Relaxed structures: Re3Hf on amorphous Al2O3

The learned potential PET-MAD made the oxide and the electrode by melting and quenching. DFT then relaxed the atoms toward forces of 0.1 eV/Å.

A periodic stack of oxide and electrode (Al58Hf18O87Re55), relaxed in r2SCAN:
218
Lattice="10.5 0 0 0 10.5 0 0 0 26.7084" pbc="T T T"
Al 7.116 3.983 0.038
O 10.339 10.025 0.049
O 7.867 8.322 0.159
Al 2.506 2.061 0.291
Al 10.158 3.183 0.471
O 2.124 5.914 0.642
O 7.158 5.633 0.763
Al 0.475 6.24 0.827
O 1.398 3.105 1.157
O 4.266 4.424 1.178
O 9.262 1.759 1.326
O 6.512 2.881 1.29
O 10.055 4.83 1.402
O 2.944 9.39 1.438
O 6.825 0.017 1.461
Al 5.085 9.991 1.513
O 3.725 1.681 1.598
Al 10.181 0.254 1.67
Al 7.562 1.557 1.792
Al 7.545 8.878 1.84
Al 3.052 5.455 1.995
O 0.531 7.639 2.028
O 5.76 8.382 2.006
Al 4.895 2.979 2.061
O 1.18 0.882 2.252
Al 7.24 5.82 2.516
Al 2.104 8.284 2.526
O 9.173 9.542 2.542
O 3.331 7.065 2.795
O 8.065 7.362 2.767
Al 2.82 0.403 2.896
Al 1.472 2.717 2.947
O 8.028 4.404 3.208
Al 9.779 4.566 3.159
O 4.591 10.47 3.218
Al 4.965 7.514 3.318
Al 9.713 7.797 3.293
O 2.464 4.547 3.416
O 5.715 5.931 3.376
O 7.496 1.609 3.526
O 5.431 3.299 3.696
O 0.054 3.191 3.753
O 1.937 9.47 3.839
O 2.658 1.855 3.943
O 10.106 6.084 3.91
Al 7.301 3.253 4.398
Al 5.128 4.744 4.714
O 5.168 8.447 4.806
Al 8.236 0.857 4.938
Al 5.181 10.239 4.893
O 10.268 8.22 4.984
Al 2.558 5.057 5.149
O 9.95 0.46 5.164
Al 0.72 9.706 5.162
O 4.009 6.108 5.294
O 8.513 2.515 5.545
Al 2.984 2.074 5.634
O 6.618 4.445 5.569
Al 10.253 6.501 5.639
O 6.761 0.142 5.689
O 3.699 3.737 5.752
O 3.951 0.578 5.879
O 1.282 5.733 6.111
Al 4.769 7.447 6.247
Al 10.124 2.034 6.315
O 1.388 2.322 6.292
O 8.969 5.801 6.498
O 1.57 9.964 6.653
Al 7.346 5.374 6.943
O 6.158 6.713 6.952
O 3.941 8.653 7.191
Al 3.249 10.332 7.416
Hf 6.779 0.571 7.903
Hf 4.019 4.008 7.93
Re 1.415 5.234 8.191
Re 1.477 2.813 8.522
Re 9.515 4.295 8.527
Hf 0.57 10.056 8.465
Re 7.013 3.338 8.694
Re 9.216 1.726 8.767
Re 5.534 6.001 8.964
Re 4.57 1.797 9.171
Hf 3.86 8.228 9.237
Re 9.54 7.794 9.376
Re 1.41 7.334 9.611
Re 6.96 8.153 9.634
Re 7.839 5.686 9.914
Re 2.7 0.269 10.074
Re 5.469 10.037 10.216
Re 8.731 10.199 10.152
Re 3.279 5.557 10.306
Re 5.489 3.931 10.61
Re 6.958 1.555 10.653
Re 0.374 1.704 10.708
Re 2.741 3.051 10.721
Re 8.716 3.312 10.907
Hf 0.104 5.38 10.87
Hf 0.653 9.124 11.588
Hf 5.594 6.845 11.744
Re 8.599 7.747 11.707
Re 4.553 1.5 11.985
Re 3.695 9.421 12.143
Re 2.592 6.978 12.287
Re 9.277 1.088 12.544
Re 8.078 5.237 12.555
Hf 6.858 9.923 12.656
Re 4.219 4.195 12.782
Re 1.678 4.51 12.834
Hf 1.978 1.302 13.002
Hf 6.8 2.761 13.131
Re 9.855 3.531 13.367
Re 10.26 6.809 13.476
Re 7.479 7.485 13.991
Re 4.855 8.128 14.091
Re 5.994 5.216 14.238
Re 9.591 9.365 14.201
Re 4.551 0.28 14.365
Hf 1.863 8.677 14.453
Re 8.152 1.319 15.025
Re 4.255 2.886 14.993
Re 1.777 3.215 15.04
Re 0.228 1.052 15.076
Hf 3.417 5.982 15.051
Re 8.567 5.33 15.246
Re 0.753 5.572 15.388
Re 6.874 9.589 15.5
Re 7.015 3.364 16.026
Re 2.612 0.914 16.14
Re 9.014 7.74 16.083
Re 6.189 7 16.249
Hf 9.877 3.191 16.644
Hf 4.075 9.103 16.664
Hf 5.701 1.229 16.895
Re 5.128 4.739 16.896
Re 0.973 9.522 16.851
Re 8.945 0.031 17.104
Re 1.932 7.121 17.243
Hf 2.461 4.138 17.543
Re 10.284 5.867 17.704
Re 7.086 8.702 17.868
Re 4.312 6.82 18.027
Re 8.148 1.989 18.176
Hf 7.604 5.489 18.175
Re 9.868 8.105 18.426
Hf 0.642 0.887 18.589
O 2.681 3.928 19.62
Al 10.155 4.4 19.668
O 7.182 4.788 19.958
Al 3.209 5.638 19.966
O 4.186 7.332 20.038
Al 5.557 8.52 20.132
O 8.397 1.963 20.219
O 0.403 2.944 20.434
O 7.08 9.583 20.37
O 9.844 8.035 20.529
O 0.634 0.537 20.741
O 2.024 6.662 20.85
Al 8.097 8.155 20.762
Al 7.365 0.721 20.976
Al 2.097 3.048 20.983
Al 6.093 5.464 21.09
O 6.545 7.208 21.145
O 4.383 5.033 21.228
O 10.144 5.269 21.299
Al 9.824 1.703 21.354
Al 0.391 6.892 21.357
Al 3.282 7.866 21.543
O 4.624 9.192 21.573
O 5.882 1.214 21.695
O 2.861 1.609 21.742
O 8.806 0.369 22.036
Al 1.723 0.213 22.074
O 2.053 8.993 22.161
O 2.042 4.171 22.399
Al 4.485 1.783 22.491
O 8.229 8.201 22.58
Al 0.291 4.341 22.657
O 10.179 2.684 22.85
O 6.545 5.39 22.843
Al 3.591 4.977 22.925
O 3.551 6.818 22.934
Al 5.409 9.712 23.102
O 4.731 3.38 23.194
O 0.464 7.085 23.171
Al 6.913 7.141 23.199
Al 8.705 9.757 23.416
O 1.018 0.012 23.729
O 4.396 0.56 23.826
O 7.703 2.873 23.763
Al 6.312 3.941 23.805
O 5.536 8.088 23.844
Al 1.247 8.643 23.772
O 6.984 10.235 23.753
O 9.961 4.858 24.127
Al 9.679 6.606 24.428
Al 7.448 1.258 24.499
Al 9.405 3.132 24.502
O 9.808 8.742 24.492
O 9.102 0.741 24.691
O 3.541 5.318 24.727
O 7.85 6.709 24.735
Al 4.063 7.145 24.65
O 2.604 8.412 25.057
Al 0.345 0.702 25.286
Al 4.716 1.215 25.476
O 5.963 4.356 25.49
O 0.282 2.474 25.599
O 6.333 1.687 25.686
O 3.723 2.69 25.868
Al 4.25 4.446 26.042
O 2.049 0.599 26.104
O 5.09 6.944 26.098
O 10.207 6.964 26.147
O 8.683 3.571 26.162
Al 6.825 6.936 26.235
Al 9.483 8.601 26.219
Al 2.925 9.593 26.363
O 4.578 10.236 26.48

A periodic stack of oxide and electrode (Al58Hf18O87Re55), relaxed in r2SCAN:
218
Lattice="10.5 0 0 0 10.5 0 0 0 27.6138" pbc="T T T"
O 6.66 8.826 0.027
Al 0.384 0.753 0.075
O 6.11 3.7 0.411
O 3.41 4.498 0.411
O 8.9 4.547 0.356
Al 2.652 6.205 0.425
O 3.945 1.579 0.614
O 6.131 6.196 0.642
Al 5.681 2.01 0.675
Al 2.772 2.886 0.932
O 1.621 10.111 0.873
Al 3.415 10.342 0.852
O 0.94 6.141 0.981
Al 0.961 8.286 1.162
Al 7.327 4.978 1.255
Al 5.521 7.84 1.324
O 9.61 8.425 1.291
O 10.33 1.764 1.39
Al 10.011 5.349 1.534
O 3.856 6.955 1.663
O 4.713 9.633 1.821
O 8.574 6.194 2.176
O 5.986 1.542 2.337
Al 0.49 2.562 2.728
O 2.342 2.711 2.658
O 0.147 4.317 2.785
O 1.681 7.957 2.786
O 6.436 8.096 2.804
O 7.243 4.282 2.884
Al 8.637 8.571 2.902
Al 6.057 10.235 2.903
O 7.851 10.182 2.88
Al 3.081 6.867 3.309
Al 6.49 2.806 3.474
O 9.98 9.479 3.748
O 2.608 5.235 3.791
Al 8.002 5.767 3.845
Al 8.994 0.532 4.081
O 10.371 1.729 4.138
Al 0.836 8.543 4.244
O 7.725 1.905 4.307
Al 3.053 3.416 4.301
O 5.031 3.555 4.267
O 8.399 7.541 4.348
Al 0.71 5.109 4.367
Al 5.83 7.92 4.542
O 6.332 6.13 4.636
O 5.618 9.839 4.561
O 4.007 7.573 4.725
O 9.349 5.092 4.841
O 0.795 6.849 5.002
O 1.378 3.648 5.185
O 1.897 9.37 5.246
Al 5.8 4.7 5.473
O 3.42 2.018 5.553
Al 0.371 2.316 5.74
O 8.855 0.44 5.96
Al 7.901 2.092 6.066
O 7.26 3.867 6.063
Al 8.287 7.837 6.06
Al 3.055 8.432 6.064
O 6.617 8.459 6.287
Al 5.694 10.065 6.359
Al 8.824 4.797 6.525
O 0.995 0.919 6.602
O 6.27 1.349 6.583
O 9.468 2.971 6.699
O 9.833 8.499 6.654
O 3.951 9.793 6.742
Al 4.658 2.52 6.775
O 4.69 4.377 6.775
Al 0.494 7.1 6.763
Al 2.773 0.821 6.903
O 7.912 6.357 6.976
Al 10.081 10.319 7.204
O 10.293 5.602 7.378
O 2.06 7.647 7.381
Hf 6.847 7.325 8.573
Hf 6.537 1.097 8.824
Re 9.675 2.235 8.878
Hf 4.348 4.553 8.868
Re 4.009 1.797 9.059
Re 1.646 2.886 9.405
Re 4.684 9.496 9.358
Hf 10.047 5.408 9.456
Hf 2.019 7.956 9.505
Re 0.044 0.036 9.874
Re 4.495 7.06 10.276
Re 2.52 0.247 10.437
Re 9.332 8.291 10.476
Re 8.416 3.358 10.62
Re 2.085 5.137 10.649
Re 7.078 5.782 10.725
Re 5.951 3.145 10.78
Re 6.797 8.831 10.822
Re 8.161 0.621 10.87
Re 3.182 2.789 11.355
Hf 5.239 0.767 11.62
Hf 0.345 2.065 11.78
Re 4.535 5.023 11.765
Re 0.359 6.734 11.764
Re 3.86 9.033 11.961
Re 1.169 9.424 12.148
Re 9.584 4.708 12.397
Re 5.631 7.08 12.687
Re 9.202 9.772 12.682
Re 2.666 7.036 12.846
Re 8.329 7.15 12.838
Re 6.92 4.754 13.157
Re 2.269 4.385 13.251
Hf 7.932 2.066 13.359
Re 4.897 2.937 13.409
Hf 2.728 0.966 13.585
Hf 6.575 9.429 13.559
Re 0.07 0.53 14.427
Re 0.426 3.249 14.351
Re 4.513 5.481 14.423
Re 0.263 6.266 14.429
Re 1.475 8.694 14.621
Re 4.19 8.47 14.687
Re 9.379 8.346 14.937
Re 8.759 4.713 14.955
Re 5.37 1.05 15.074
Re 8.098 0.069 15.379
Hf 6.788 6.883 15.461
Re 6.344 3.53 15.602
Re 2.467 6.223 15.698
Hf 3.42 3.252 15.783
Re 9.098 2.408 16.088
Re 2.909 10.325 16.129
Re 1.208 2.04 16.512
Re 5.828 9.418 16.663
Re 0.628 4.657 16.814
Re 9.122 6.517 16.873
Re 10.188 0.026 17.019
Re 4.135 7.439 17.057
Re 4.968 5.03 17.317
Hf 1.004 8.043 17.258
Re 7.12 1.425 17.36
Re 7.856 4.394 17.424
Re 8.214 8.843 17.427
Re 4.551 1.084 17.805
Re 2.921 2.984 18.334
Re 1.851 0.57 18.368
Hf 6.565 6.792 18.63
Re 3.892 9.332 18.689
Hf 10.001 2.961 18.83
Hf 2.318 5.588 18.751
Hf 5.871 3.202 19.093
Al 9.691 10.024 19.421
Hf 6.704 10.051 19.425
O 3.108 8.931 20.595
O 10.123 3.379 20.734
O 6.752 6.407 20.713
O 8.331 10.046 20.683
O 1.729 5.671 20.813
O 0.197 9.637 20.863
Al 4.655 8.193 21.044
O 5.959 3.545 21.201
Al 1.748 9.362 21.543
Al 0.368 6.431 21.637
O 4.299 6.401 21.55
O 9.357 7.316 21.621
Al 5.708 5.269 21.74
Al 9.275 9.188 21.965
Al 2.968 5.23 22.107
Al 7.67 7.056 22.067
Al 0.306 3.41 22.298
O 1.392 7.771 22.283
O 2.1 3.598 22.443
O 5.062 9.308 22.449
O 7.001 1.043 22.59
Al 5.882 2.437 22.627
O 7.687 8.65 22.847
O 10.473 5.163 22.927
O 2.2 10.403 22.928
O 4.477 4.349 23.091
O 6.849 5.849 23.088
O 4.393 1.576 23.264
O 10.021 2.022 23.264
Al 6.652 9.97 23.434
O 10.123 9.708 23.471
Al 3.18 2.814 23.622
Al 3.945 10.166 23.58
Al 8.283 1.8 23.775
O 7.097 3.186 23.797
O 2.763 6.009 23.791
Al 1.965 7.538 23.874
Al 0.753 0.618 23.976
O 1.827 1.94 24.493
Al 7.06 4.813 24.477
Al 10.283 5.678 24.612
O 3.074 8.662 24.605
O 7.914 0.323 24.762
Al 4.045 5.225 24.768
O 0.456 7.315 24.773
O 5.427 9.98 24.787
Al 10.089 8.971 25.111
O 3.245 3.743 25.247
O 8.64 5.205 25.177
O 5.67 5.005 25.555
O 0.444 4.396 25.732
O 0.508 10.431 25.709
O 8.789 2.49 25.829
Al 1.702 3.119 25.781
O 8.885 8.246 26.061
Al 3.271 8.177 26.265
Al 8.095 1.017 26.369
Al 9.289 4.026 26.369
O 3.814 6.417 26.416
Al 5.741 9.918 26.518
O 6.425 0.995 27.04
O 4.083 9.538 26.994
O 1.584 2.315 27.307
Al 5.098 5.067 27.309
O 2.007 7.842 27.381
O 9.087 0.108 27.456
Al 8.502 8.914 27.572

A periodic stack of oxide and electrode (Al58Hf18O87Re55), relaxed in r2SCAN:
218
Lattice="10.5 0 0 0 10.5 0 0 0 27.657" pbc="T T T"
O 3.229 0.122 0.072
O 4.437 5.361 0.191
O 0.061 7.235 0.226
O 5.189 2.442 0.271
O 7.308 4.328 0.42
O 6.3 10.298 0.44
O 0.98 1.488 0.507
Al 6.188 8.575 0.516
Al 1.143 3.288 0.655
Al 5.647 4.16 0.686
O 7.872 7.977 0.85
Al 2.878 5.276 1.034
O 0.81 9.419 1.202
Al 6.084 1.239 1.299
O 10.128 3.68 1.329
Al 8.441 3.609 1.489
O 4.828 8.203 1.542
O 2.753 3.561 1.696
O 7.722 1.917 1.804
Al 1.27 0.434 1.908
Al 0.696 7.732 1.943
O 2.089 6.498 2.027
O 5.437 4.085 2.559
O 9.693 6.917 2.639
Al 8.097 7.807 2.65
O 4.831 1.365 2.673
Al 4.015 2.998 2.838
Al 8.649 0.845 2.866
O 6.553 6.717 2.882
O 8.163 9.649 2.857
O 10.4 0.931 2.957
O 8.33 4.496 3.084
Al 4.991 7.596 3.143
O 2.309 0.412 3.312
Al 6.681 5.064 3.489
Al 9.827 5.394 3.569
O 1.012 4.825 3.749
Al 4.024 0.166 3.75
Al 2.175 6.368 3.847
O 1.297 7.953 3.859
O 4.007 6.321 3.958
O 4.798 9.105 4.215
Al 0.746 0.557 4.548
O 8.113 0.995 4.537
O 3.264 3.23 4.452
O 7.987 7.894 4.482
Al 8.22 9.634 4.707
Al 1.556 3.621 4.939
O 10.005 9.765 5.079
O 4.147 0.945 5.313
O 0.679 2.108 5.328
O 6.924 5.293 5.259
O 9.68 5.881 5.312
Al 0.857 8.67 5.435
O 2.228 6.126 5.655
Al 8.098 6.623 5.657
O 6.137 2.754 5.755
O 1.851 10.122 5.787
Al 4.377 2.714 5.879
Al 4.002 6.021 5.869
Al 5.3 8.99 6.039
Al 7.44 1.543 6.054
O 6.898 9.897 6.054
O 5.03 7.323 6.312
O 8.558 3.039 6.418
O 0.9 4.136 6.512
Al 0.607 5.878 6.549
O 4.21 4.402 6.614
Al 3.122 0.435 6.699
Al 7.049 4.123 6.684
O 0.582 7.697 6.82
Al 10.299 2.766 6.916
O 8.09 7.714 6.998
O 4.238 9.741 7.403
O 3.771 1.957 7.483
Hf 8.157 9.51 7.965
Re 7.968 2.044 8.647
Re 7.554 6.535 8.558
Hf 3.984 3.759 8.719
Hf 5.564 0.665 8.802
Re 0.521 7.305 8.791
Hf 3.472 8.571 9.222
Re 6.726 4.29 9.305
Re 9.638 5.371 9.302
Re 10.434 1.786 9.374
Re 4.998 6.377 9.646
Re 6.519 8.647 9.841
Re 2.283 5.925 9.856
Re 0.696 9.962 9.988
Re 9.26 8.249 10.319
Re 8.346 0.355 10.448
Re 1.521 3.509 10.44
Re 6.028 2.444 10.873
Re 3.412 1.996 11.073
Hf 9.107 3.375 11.261
Hf 7.486 6.078 11.38
Re 5.237 0.05 11.522
Re 0.001 6.073 11.55
Re 2.806 9.856 11.584
Re 4.994 7.764 11.795
Hf 4.484 4.724 11.859
Re 2.441 7.165 11.942
Hf 0.663 1.258 12.19
Re 0.456 8.767 12.221
Re 7.192 9.009 12.321
Re 7.552 1.314 12.671
Re 6.84 3.842 13.217
Hf 1.661 4.074 13.239
Re 8.973 7.612 13.198
Re 9.134 5.153 13.719
Hf 3.936 1.588 13.784
Re 4.131 9.05 13.901
Re 9.264 2.654 14.029
Re 3.709 6.488 14.139
Re 1.763 9.778 14.16
Hf 6.505 6.84 14.349
Hf 9.268 10.105 14.263
Hf 0.946 6.991 14.428
Re 6.236 10.302 14.366
Re 4.848 4.191 14.73
Re 0.984 1.517 15.04
Re 6.753 2.103 15.222
Re 9.097 7.195 15.878
Hf 0.119 4.291 16.018
Re 2.84 2.789 16.24
Re 9.174 1.643 16.314
Re 2.706 5.252 16.27
Re 2.86 7.915 16.317
Re 5.21 8.745 16.348
Hf 7.564 4.484 16.401
Re 0.24 9.498 16.428
Re 2.879 10.478 16.469
Re 7.85 9.789 16.57
Re 5.065 6.098 16.681
Re 5.32 0.757 16.925
Re 5.11 3.525 17.192
Re 0.826 6.754 17.332
Re 7.184 7.193 17.433
Re 0.869 1.58 17.809
Re 7.242 2.007 18.023
Re 3.237 1.433 18.319
Re 9.364 5.591 18.386
Re 9.311 8.198 18.439
Re 9.159 0.168 18.525
Re 9.371 3.14 18.671
Hf 1.6 4.249 18.748
Hf 1.523 9.117 18.706
Hf 6.508 9.681 18.901
Al 7.579 3.75 20.464
O 1.578 8.074 20.626
O 9.19 3.021 20.745
O 2.241 5.047 20.668
Al 8.587 6.832 20.664
O 4.212 7.686 20.725
O 5.769 10.153 20.829
Al 2.769 6.763 20.98
O 7.634 5.405 21.328
O 1.186 2.427 21.533
O 6.453 2.779 21.647
Al 4.488 9.165 21.58
Al 6.6 0.939 21.748
Al 9.951 1.751 21.715
O 3 10.271 21.653
O 0.137 10.452 21.665
O 8.524 8.127 21.826
Al 1.475 9.337 21.812
O 8.304 0.674 21.867
O 3.571 2.789 21.941
Al 2.066 3.895 22.028
Al 2.485 1.379 22.2
Al 9.105 9.661 22.316
Al 5.057 3.486 22.474
O 5.214 5.22 22.541
O 2.763 6.559 22.806
Al 6.986 5.527 22.973
O 10.284 6.069 23.065
O 4.69 8.585 23.242
O 5.777 0.627 23.299
O 9.883 2.353 23.39
O 1.254 8.741 23.44
Al 4.507 6.695 23.51
Al 1.186 6.955 23.608
O 1.791 1.05 23.801
O 2.064 3.821 23.853
O 6.359 6.803 23.996
O 8.034 4.624 24.079
O 9.48 9.909 24.055
O 5.036 3.212 24.261
Al 8.763 3.068 24.532
Al 0.758 10.207 24.5
Al 0.805 2.533 24.575
Al 5.192 9.674 24.635
Al 5.922 1.737 24.659
Al 9.708 5.604 24.693
Al 3.488 3.984 24.996
O 7.676 1.709 25.094
O 4.017 5.751 25.099
O 6.969 9.345 25.115
O 10.129 3.898 25.335
O 0.821 6.439 25.253
Al 7.078 7.561 25.37
Al 8.402 10.456 25.351
O 4.894 0.732 25.616
O 0.091 1.17 25.637
O 4.189 8.633 25.735
O 8.71 7.01 25.75
O 1.38 9.545 26.06
O 3.002 2.806 26.196
Al 4.359 6.798 26.564
O 6.046 7.349 26.791
O 9.241 9.762 26.815
Al 3.946 1.494 26.923
Al 1.242 6.45 26.898
Al 2.913 9.138 26.852
Al 0.363 0.118 27.096
O 2.75 7.331 27.223
Al 9.121 7.98 27.262
O 1.632 4.845 27.501

A periodic stack of oxide and electrode (Al58Hf18O87Re55), relaxed in r2SCAN:
218
Lattice="10.5 0 0 0 10.5 0 0 0 28.158" pbc="T T T"
Al 1.651 8.515 0.032
Al 3.816 1.616 0.116
O 4.741 3.139 0.083
O 8.121 9.892 0.2
O 5.154 0.326 0.397
Al 9.477 5.605 0.354
O 5.799 7.9 0.363
Al 2.234 5.901 0.457
O 8.908 3.897 0.564
Al 4.541 9.185 0.635
Al 6.335 3.598 0.664
Al 6.843 0.42 0.836
O 7.278 2.101 0.808
O 8.371 6.739 0.924
O 0.581 5.424 0.998
Al 9.908 9.836 1.042
O 9.974 1.092 1.123
O 1.254 9.812 1.264
O 2.418 7.443 1.374
Al 1.369 1.166 1.542
Al 6.805 6.869 1.538
O 5.967 5.178 1.589
Al 9.03 2.474 1.678
O 3.226 1.712 1.954
O 2.801 4.899 2.034
O 4.058 9.31 2.343
O 0.544 2.893 2.385
O 6.701 10.181 2.448
Al 1.081 4.592 2.502
Al 4.448 5.14 2.614
O 9.565 9.243 2.753
Al 3.091 7.923 2.897
O 8.188 2.477 3.181
O 4.463 6.794 3.219
O 7.102 7.666 3.174
O 1.173 0.598 3.398
Al 3.892 2.405 3.447
Al 7.91 9.311 3.397
Al 5.187 10.086 3.464
O 4.826 3.927 3.826
Al 0.567 9.505 3.781
O 5.234 1.299 3.877
Al 0.908 2.207 4.01
O 0.38 5.036 3.994
Al 7.012 1.772 4.211
O 1.907 8.346 4.157
Al 5.758 7.339 4.343
O 2.469 2.947 4.391
O 7.867 0.178 4.657
O 5.323 8.948 4.748
O 10.386 1.89 5.331
O 6.239 5.965 5.317
O 2.869 6 5.43
O 10.132 9.514 5.387
O 6.779 2.865 5.561
Al 9.254 0.575 5.685
Al 5.573 4.218 5.663
Al 2.58 4.296 5.653
Al 10.431 5.206 5.655
Al 2.104 7.489 5.849
O 0.403 6.898 6.099
O 8.83 4.799 6.314
O 0.997 3.99 6.43
O 4.037 3.742 6.462
Al 9.888 8.2 6.611
Al 7.486 5.961 6.657
O 8.261 7.548 6.882
O 8.817 1.65 7.03
Al 0.103 2.488 7.11
Al 7.792 3.2 7.063
O 2.442 8.756 7.092
O 6.53 4.586 7.293
O 1.064 1.089 7.701
O 10.242 9.05 8.102
Al 1.429 9.864 8.212
Re 3.706 3.543 8.488
Hf 4.159 8.851 8.692
Hf 8.136 8.616 8.867
Re 6.348 0.181 9.123
Re 6.107 3.44 9.16
Re 8.503 1.559 9.287
Re 4.433 5.909 9.536
Re 4.262 1.426 9.72
Hf 1.318 1.958 9.667
Hf 9.311 4.212 9.883
Re 1.905 4.827 9.935
Re 6.051 7.658 10.364
Re 2.655 7.291 10.559
Re 2.646 10.252 10.719
Hf 0.045 9.393 10.86
Re 6.777 4.994 10.967
Re 6.683 2.052 11.15
Re 0.297 6.561 11.15
Re 8.422 7.004 11.213
Re 7.98 9.938 11.241
Hf 3.754 3.633 11.443
Re 5.404 10.184 11.431
Re 9.553 1.588 11.569
Re 0.693 3.677 11.863
Re 4.917 6.129 12.272
Re 8.39 3.672 12.527
Re 3.769 8.55 12.488
Re 1.676 1.281 12.572
Re 4.35 1.439 12.836
Re 2.468 5.821 12.814
Re 6.546 8.37 12.861
Re 1.334 8.172 13.084
Re 5.89 3.515 13.243
Re 9.045 8.254 13.47
Hf 10.109 5.546 13.614
Hf 7.588 0.892 13.773
Re 7.095 6.105 13.799
Re 10.457 10.427 13.873
Re 1.742 3.739 14.244
Re 10.013 2.469 14.319
Re 4.623 7.359 14.725
Re 2.466 9.877 14.735
Hf 5.1 10.069 14.675
Re 4.346 4.822 14.765
Re 3.101 1.828 15.062
Re 1.865 6.424 15.255
Hf 7.689 3.965 15.39
Re 7.245 8.509 15.368
Re 5.455 2.283 15.566
Re 0.319 8.408 15.78
Re 9.093 6.5 15.884
Re 9.124 10.293 16.037
Re 10.412 4.24 16.207
Re 6.41 6.308 16.452
Hf 1.046 0.956 16.691
Re 2.406 4.149 16.756
Re 6.698 0.084 16.901
Re 8.731 2.244 17.133
Re 3.732 6.47 17.106
Re 2.635 8.765 17.094
Re 4.135 0.246 17.196
Re 5.242 4.334 17.359
Re 8.532 8.238 17.649
Hf 0.791 6.356 17.911
Re 6.376 2.251 18.025
Hf 5.598 8.367 17.984
Re 3.452 2.46 18.239
Re 0.407 9.274 18.32
Hf 8.227 5.121 18.38
Hf 0.415 3.049 18.621
Hf 8.744 0.342 18.982
Hf 3.304 4.919 19.271
Hf 2.486 0.22 19.414
Al 9.092 7.816 20.105
O 9.021 6.044 20.312
Al 10.183 4.745 20.6
O 1.441 5.422 20.564
O 0.184 8.529 20.657
O 0.433 2.901 20.936
O 8.962 0.717 21.195
Al 2.309 2.877 21.179
O 3.828 4.506 21.267
O 2.491 1.108 21.473
O 8.234 8.348 21.708
Al 9.527 2.273 21.835
O 6.55 5.98 21.784
O 8.856 3.936 21.895
Al 2.389 5.581 22.103
Al 1.1 8.489 22.123
Al 5.062 5.194 22.261
Al 8.92 9.848 22.336
O 2.743 9.153 22.458
Al 7.609 4.825 22.72
Al 7.11 7.42 22.668
O 2.022 3.933 22.808
O 3.904 6.473 22.752
O 1.257 6.833 22.824
Al 3.232 0.474 22.916
O 6.075 3.942 23.205
O 10.497 9.494 23.167
Al 3.983 8.172 23.447
O 5.819 8.364 23.359
O 9.588 1.948 23.604
O 3.75 2.105 23.575
O 7.781 10.222 23.643
O 7.931 6.25 23.836
O 4.31 10.148 24.055
Al 5.316 2.631 24.278
Al 6.105 9.974 24.347
Al 2.756 3.62 24.443
Al 0.872 6.19 24.428
O 10.149 4.921 24.468
Al 10.266 3.187 24.75
Al 8.353 1.121 24.77
O 6.504 1.401 24.774
Al 0.175 9.375 24.937
O 2.357 5.405 24.956
O 10.348 7.551 25.082
O 3.324 8.032 25.102
O 1.41 2.674 25.281
O 4.374 3.701 25.345
Al 8.893 6.473 25.349
O 1.614 10.228 25.515
O 9.267 10.238 25.699
O 8.921 2.631 25.853
Al 3.721 9.713 25.887
O 5.631 9.28 25.992
Al 3.194 6.523 26.14
O 5.103 6.321 26.223
Al 1.965 1.296 26.307
O 7.84 7.717 26.253
O 3.705 0.999 26.426
O 9.148 5.398 26.75
Al 6.083 7.698 26.677
Al 4.861 4.511 26.856
Al 8.359 3.82 26.999
Al 8.777 9.059 26.967
O 6.668 4.211 27.154
O 1.779 7.018 27.181
O 3.369 5.211 27.488
O 3.282 9.129 27.589
O 10.307 8.737 27.786
O 1.932 1.65 28.026
